Relaxed point defects in Li4Mg2Cu6As4S13 (I-42m)

Each is one defect in a periodic cell, named by the atoms that it adds and removes. Nearby atoms may have rearranged, and its site needn't be the most stable one. Unless it was free, the lattice is the bulk crystal's, which may come from another functional.

Ni in place of one Cu atom (As8Cu11Li8Mg4NiS26, charge +1, atomic moments summing to 1.8 μB), loosely relaxed in r2SCAN:
58
Lattice="10.4322 0 0 0 -10.4322 0 0 0 -10.5584" pbc="T T T"
Cu 2.231 -10.349 -10.529
Li 2.686 -5.212 -10.546
Cu 8.217 -10.303 -10.415
Cu 10.408 -8.266 -10.43
Cu 0.088 -2.259 -10.377
S 3.663 -9.173 -9.338
S 1.24 -6.8 -9.328
S 9.191 -3.664 -9.312
S 6.817 -1.226 -9.33
S 6.388 -6.362 -8.929
S 3.995 -3.97 -8.928
Ni 0.281 -0.25 -8.532
As 7.799 -7.838 -8.026
As 2.531 -2.566 -7.976
Mg 10.422 -5.245 -7.887
Mg 5.205 -0.02 -7.91
As 2.603 -7.836 -7.821
As 7.835 -2.595 -7.809
Cu 5.194 -5.165 -7.488
S 1.149 -9.315 -6.966
S 9.33 -1.14 -6.971
S 6.406 -8.841 -6.51
S 8.847 -6.491 -6.495
S 1.574 -4.004 -6.482
S 3.936 -1.558 -6.48
Li 2.517 -10.426 -5.271
Li 7.877 -10.4 -5.342
Li 10.424 -7.922 -5.3
Cu 5.143 -7.434 -5.328
Cu 2.986 -5.281 -5.32
Cu 7.483 -5.236 -5.276
Cu 5.203 -2.94 -5.292
Li 0.002 -2.567 -5.304
S 5.233 -5.19 -5.249
S 3.974 -8.858 -4.078
S 1.56 -6.466 -4.079
S 8.872 -3.988 -4.077
S 6.47 -1.555 -4.104
S 9.158 -9.193 -3.71
S 1.212 -1.253 -3.695
Cu 5.218 -5.205 -3.003
Mg 5.243 -10.416 -2.658
As 7.776 -7.746 -2.689
As 2.647 -2.637 -2.685
As 2.573 -7.862 -2.563
Mg 0.004 -5.219 -2.631
As 7.875 -2.556 -2.597
Cu 10.333 -0.059 -2.4
S 3.996 -6.419 -1.62
S 6.44 -3.973 -1.633
S 6.809 -9.174 -1.185
S 9.225 -6.825 -1.183
S 1.234 -3.627 -1.179
S 3.628 -1.188 -1.21
S 0.001 -0.067 -0.188
Li 5.222 -7.719 0.001
Li 7.742 -5.216 -0.018
Li 5.221 -2.661 -0.007

Ni in place of one Cu atom (As8Cu11Li8Mg4NiS26, charge +3), loosely relaxed in r2SCAN:
58
Lattice="10.4322 0 0 0 -10.4322 0 0 0 -10.5584" pbc="T T T"
Li 5.221 -7.726 -10.551
S 0.031 -9.94 -10.477
Li 7.731 -5.16 -10.456
Li 5.23 -2.722 -10.55
Cu 0.088 -2.016 -10.394
Cu 8.325 -0.099 -10.323
S 3.554 -9.282 -9.439
S 1.318 -6.701 -9.262
S 9.246 -3.571 -9.311
S 6.777 -1.313 -9.315
S 3.94 -4.001 -8.982
S 6.288 -6.289 -8.776
Ni 10.157 -0.195 -8.521
As 2.528 -2.535 -8.044
Mg 5.153 -0.065 -7.974
As 2.51 -8.05 -7.863
As 7.763 -7.714 -7.917
Mg 10.376 -5.217 -7.87
As 7.779 -2.695 -7.785
Cu 4.979 -5.047 -7.362
S 0.969 -9.481 -7.11
S 9.167 -1.205 -6.868
S 6.49 -9.012 -6.537
S 1.53 -3.927 -6.523
S 3.982 -1.664 -6.507
S 8.761 -6.39 -6.374
Cu 3.088 -5.085 -5.485
Li 2.44 -0.107 -5.371
Li 10.412 -7.993 -5.278
Cu 5.183 -7.845 -5.282
S 5.208 -5.67 -5.276
Cu 5.214 -3.181 -5.311
Li 0.016 -2.49 -5.285
Li 7.919 -0.038 -5.174
Cu 7.342 -5.107 -5.057
S 1.66 -6.342 -4.166
S 8.896 -3.899 -4.067
S 6.403 -1.655 -4.091
S 3.871 -9.021 -4.04
S 1.254 -1.261 -3.635
S 9.351 -9.353 -3.496
Cu 5.469 -5.062 -3.179
As 7.834 -7.957 -2.668
Mg 0.037 -5.153 -2.662
As 2.648 -2.725 -2.697
As 2.642 -7.699 -2.633
As 7.878 -2.5 -2.569
Mg 5.245 -0.057 -2.596
Cu 0.246 -0.1 -2.041
S 4.141 -6.303 -1.772
S 6.508 -3.97 -1.586
S 9.09 -6.628 -1.284
S 3.671 -1.332 -1.212
S 6.868 -9.315 -1.113
S 1.188 -3.569 -1.146
Cu 2.143 -0.093 -0.207
Li 2.688 -5.208 -0.076
Cu 10.427 -7.761 -0.042

Ni in place of one Cu atom (As8Cu11Li8Mg4NiS26, charge -1), loosely relaxed in r2SCAN:
58
Lattice="10.4322 0 0 0 -10.4322 0 0 0 -10.5584" pbc="T T T"
Cu 8.329 -10.383 -10.508
Cu 10.381 -8.216 -10.543
Li 5.149 -7.836 -10.517
Li 7.748 -5.204 -10.544
Cu 0.461 -2.295 -10.059
Ni 2.336 -0.662 -9.881
S 6.843 -1.198 -9.371
S 3.553 -9.329 -9.316
S 1.212 -6.808 -9.341
S 9.23 -3.633 -9.334
S 4.013 -3.96 -9.019
S 6.37 -6.405 -8.931
As 2.589 -2.323 -8.319
Cu 0.218 -0.231 -8.333
As 7.841 -7.834 -8.021
Mg 0.027 -5.209 -7.904
Mg 5.229 -0.006 -7.933
As 2.611 -7.834 -7.835
As 7.794 -2.629 -7.846
Cu 5.193 -5.109 -7.525
S 1.162 -9.218 -6.872
S 9.226 -1.205 -6.894
S 1.542 -3.866 -6.611
S 6.453 -8.847 -6.499
S 8.827 -6.424 -6.506
S 3.978 -1.522 -6.536
Cu 2.883 -5.113 -5.386
Cu 5.173 -2.966 -5.362
Li 10.394 -7.873 -5.272
Cu 5.202 -7.485 -5.273
S 5.151 -5.233 -5.27
Cu 7.404 -5.149 -5.346
Li 0.032 -2.55 -5.3
Li 2.533 -0.024 -5.295
Li 7.858 -0.006 -5.266
S 1.573 -6.412 -4.108
S 8.824 -3.953 -4.102
S 6.376 -1.575 -4.059
S 3.97 -8.876 -4.049
S 1.212 -1.218 -3.654
S 9.204 -9.225 -3.644
Cu 5.214 -5.237 -3.016
As 7.74 -7.805 -2.707
Mg 10.401 -5.208 -2.67
As 2.638 -2.653 -2.671
As 2.535 -7.848 -2.58
As 7.839 -2.544 -2.586
Mg 5.144 -0.037 -2.553
Cu 0.002 -0.002 -2.26
S 3.999 -6.457 -1.614
S 6.44 -4.011 -1.639
S 6.806 -9.235 -1.172
S 9.171 -6.796 -1.216
S 1.207 -3.664 -1.205
S 3.58 -1.267 -1.084
Li 2.659 -5.23 -0.001
Li 5.259 -2.664 -0.02
S 0.126 -0.007 -0.032

Ni in place of one Cu atom (As8Cu11Li8Mg4NiS26, atomic moments summing to 0.9 μB), loosely relaxed in r2SCAN:
58
Lattice="10.4322 0 0 0 -10.4322 0 0 0 -10.5584" pbc="T T T"
Ni 2.05 -10.409 -10.538
Li 7.748 -5.206 -10.532
Li 5.178 -2.706 -10.525
Cu 0.379 -2.233 -10.18
S 3.611 -9.272 -9.406
S 1.259 -6.822 -9.356
S 9.264 -3.639 -9.315
S 6.78 -1.301 -9.314
S 6.384 -6.435 -8.92
S 3.968 -4.056 -8.926
Cu 0.183 -0.143 -8.398
As 7.813 -7.897 -8.008
As 2.485 -2.64 -8.03
As 2.675 -7.847 -7.875
Mg 0 -5.274 -7.905
Mg 5.188 -0.041 -7.932
As 7.86 -2.656 -7.795
Cu 5.142 -5.271 -7.489
S 1.225 -9.259 -6.93
S 9.267 -1.171 -6.903
S 6.405 -8.88 -6.484
S 8.842 -6.51 -6.492
S 1.54 -4.015 -6.453
S 3.903 -1.594 -6.527
Li 10.428 -7.934 -5.31
Cu 5.148 -7.454 -5.302
Cu 2.996 -5.233 -5.268
Cu 7.506 -5.245 -5.261
Cu 5.134 -2.946 -5.277
Li 2.515 -0.033 -5.301
Li 7.912 -10.426 -5.237
S 5.247 -5.204 -5.246
Li 0.004 -2.505 -5.228
S 3.929 -8.883 -4.107
S 1.525 -6.442 -4.097
S 6.395 -1.575 -4.054
S 8.842 -3.965 -4.035
S 9.31 -9.222 -3.605
S 1.238 -1.147 -3.598
Cu 5.113 -5.28 -2.994
As 7.862 -7.769 -2.731
Mg 5.179 -10.397 -2.629
As 2.451 -7.939 -2.624
Mg 0.013 -5.178 -2.609
As 2.67 -2.566 -2.647
As 7.779 -2.592 -2.53
Cu 0.535 -9.926 -2.201
S 3.907 -6.525 -1.622
S 6.351 -4.053 -1.615
S 6.78 -9.157 -1.241
S 9.233 -6.788 -1.178
S 1.276 -3.622 -1.168
S 3.616 -1.151 -1.111
Cu 0.196 -8.255 -0.146
S 10.285 -0.06 -0.06
Li 5.186 -7.78 -0.005
Li 2.663 -5.249 -0.008
Cu 8.059 -0.029 -0.015

Ni in place of one Cu atom (As8Cu11Li8Mg4NiS26, charge +2, atomic moments summing to 0.9 μB), loosely relaxed in r2SCAN:
58
Lattice="10.4322 0 0 0 -10.4322 0 0 0 -10.5584" pbc="T T T"
Li 5.229 -7.746 -10.552
S 0.046 -9.958 -10.475
Li 7.722 -5.143 -10.478
Cu 0.053 -2.011 -10.431
Cu 8.33 -0.105 -10.334
S 3.57 -9.285 -9.423
S 1.321 -6.7 -9.265
S 9.248 -3.572 -9.307
S 6.779 -1.301 -9.305
S 3.965 -3.98 -8.982
S 6.341 -6.333 -8.842
Ni 10.165 -0.196 -8.504
As 7.814 -7.766 -7.968
As 2.546 -2.539 -8.024
As 2.507 -8.05 -7.859
Mg 10.396 -5.208 -7.859
Mg 5.176 -0.042 -7.939
As 7.782 -2.693 -7.781
Cu 5.095 -5.062 -7.437
S 0.975 -9.486 -7.095
S 9.172 -1.205 -6.853
S 6.481 -8.951 -6.525
S 1.544 -3.929 -6.505
S 3.989 -1.64 -6.493
S 8.807 -6.432 -6.407
Cu 3.009 -5.131 -5.374
Li 2.464 -0.086 -5.35
Li 10.408 -8.001 -5.27
Cu 5.166 -7.731 -5.296
S 5.199 -5.525 -5.284
Cu 5.211 -3.175 -5.314
Li 0.013 -2.513 -5.278
Li 7.897 -0.011 -5.19
Cu 7.39 -5.153 -5.131
S 3.888 -8.972 -4.051
S 1.603 -6.404 -4.117
S 8.876 -3.912 -4.072
S 6.402 -1.639 -4.11
S 1.255 -1.266 -3.642
S 9.34 -9.357 -3.49
Cu 5.382 -5.112 -3.12
As 7.819 -7.956 -2.67
Mg 0.015 -5.158 -2.664
As 2.651 -2.732 -2.709
As 2.601 -7.77 -2.578
As 7.86 -2.506 -2.582
Mg 5.238 -0.04 -2.636
Cu 0.244 -0.112 -2.044
S 4.092 -6.358 -1.71
S 6.482 -3.962 -1.603
S 9.081 -6.639 -1.274
S 1.178 -3.562 -1.159
S 3.677 -1.316 -1.237
S 6.863 -9.332 -1.123
Cu 2.171 -0.071 -0.213
Li 2.695 -5.191 -0.06
Cu 10.423 -7.771 -0.033
Li 5.231 -2.703 -0.001
